Relaxed surfaces of Mo2Ir3B5 (Imm2)

Miller indices refer to the conventional cell with roughly a = 2.9 Å, b = 15.8 Å, c = 4.7 Å. A slab's termination, or an adsorbate's site, needn't be the most stable one. Unless it was free, the lattice is the bulk crystal's, which may come from another functional.

A (121) slab (25 B, 15 Ir and 10 Mo atoms), relaxed in r2SCAN with the first 19 atoms held:
50
Lattice="5.5138 0 0 -1.2486 8.2001 0 0 0 25.4224" pbc="T T F"
B 2.304 3.877 10.693
Mo 1.511 5.937 10.83
B -0.453 4.767 10.972
Ir 4.264 6.796 11.098
Ir -0.001 1.404 11.98
B 4.718 3.446 12.11
Mo 2.759 2.262 12.252
B 2.873 7.949 12.339
B 1.961 4.31 12.382
Ir 0.747 7.833 12.708
B 0.795 3.14 13.038
Mo 0.003 5.201 13.175
B 3.552 4.03 13.317
Ir 2.756 6.059 13.443
Ir 4.004 0.668 14.325
B 3.21 2.709 14.455
Mo 1.251 1.525 14.597
B 0.453 3.573 14.727
B 1.365 7.212 14.684
Ir 2.985 2.734 7.536
B 1.466 1.298 7.601
B 2.235 4.66 7.569
Mo 0.282 3.627 7.689
B -0.502 5.85 7.877
Ir 4.982 1.084 8.119
B 3.849 4.664 8.135
B 1.086 5.551 8.467
Mo 3.043 6.66 8.563
Ir 0.275 7.565 8.722
Ir 1.501 2.133 9.687
B 0.722 4.195 9.752
Mo 4.288 2.963 9.893
B 0.124 0.45 10.013
B 3.488 5.042 10.017
Ir 3.479 0.345 10.399
Ir -0.755 7.125 15.009
B 4.778 2.408 15.403
Mo 3.982 4.504 15.515
B 2.026 3.296 15.672
Ir 1.212 5.329 15.774
Ir 1.221 8.126 16.633
Mo 5.262 0.798 16.882
B 1.704 1.95 16.978
Ir 3.256 6.409 17.212
B -0.217 6.729 17.239
B 4.465 2.804 17.28
B 3.301 1.624 17.512
Mo 2.534 3.855 17.714
B 0.561 2.809 17.872
Ir -0.298 4.682 17.918

A (011) slab (15 B, 9 Ir and 6 Mo atoms), relaxed in r2SCAN with the first 10 atoms held:
30
Lattice="2.8839 0 0 1.4419 8.1683 0 0 0 26.9335" pbc="T T F"
Mo 1.442 2.948 11.791
B 1.442 5.137 12.104
Ir 2.884 0.673 12.462
B 2.884 4.396 12.832
Mo 2.884 6.574 13.155
B 1.442 1.137 14.004
Ir 2.884 2.761 14.296
B 2.884 4.92 14.623
B 1.442 5.939 14.822
Ir 1.442 8.11 15.143
Mo 1.442 1.54 7.518
B 1.442 3.716 7.65
Ir 1.442 7.463 8.05
B 2.884 3.044 8.162
Mo 2.884 5.204 8.592
B 2.884 7.946 9.552
Ir 2.884 1.426 9.817
B 2.884 3.564 10.105
B 1.442 4.58 10.28
Ir 1.442 6.736 10.681
Mo 1.442 4.299 16.293
B 1.442 6.493 16.6
Ir 2.884 2.059 16.939
B 2.884 5.772 17.355
Mo 2.884 7.924 17.661
B 1.442 2.567 18.589
Ir 2.884 4.162 18.739
B 2.884 6.261 19.148
B 1.442 7.287 19.371
Ir 2.884 1.205 19.454

A (051) slab (20 B, 12 Ir and 8 Mo atoms), relaxed in r2SCAN with the first 17 atoms held:
40
Lattice="2.8839 0 0 1.4419 14.1151 0 0 0 24.5797" pbc="T T F"
Ir 1.442 9.386 10.446
Ir 1.442 12.152 10.519
Ir 2.884 0.814 10.6
B 2.884 5.052 11.034
Mo 1.442 3.273 11.156
B 2.884 13.492 11.411
B 1.442 7.509 11.583
B 2.884 6.598 12.08
Mo 2.884 10.847 12.499
B 1.442 9.071 12.606
Ir 2.884 1.949 13.124
Ir 1.442 13.298 13.05
Ir 2.884 4.726 13.205
B 2.884 8.963 13.639
Mo 1.442 7.184 13.761
B 1.442 3.289 14.016
B 1.442 11.421 14.188
Mo 2.884 3.09 7.373
B 1.442 1.376 7.468
Ir 1.44 5.414 7.9
Ir 1.443 8.134 7.985
B 2.884 1.01 8.227
Ir 1.443 11.108 8.177
B 2.885 9.56 8.591
Mo 2.884 13.436 8.58
B 1.442 3.566 8.989
B 2.884 2.631 9.479
Mo 2.884 6.951 9.893
B 1.442 5.169 9.985
B 2.884 10.53 14.704
Mo 1.442 0.698 15.099
B 1.442 13.007 15.259
Ir 2.884 3.098 15.597
Ir 2.884 5.807 15.759
Ir 2.884 8.648 15.799
B 1.442 7.149 16.271
Mo 1.442 11.132 16.289
B 2.884 12.957 16.347
B 2.884 1.229 16.811
B 1.442 0.413 17.221
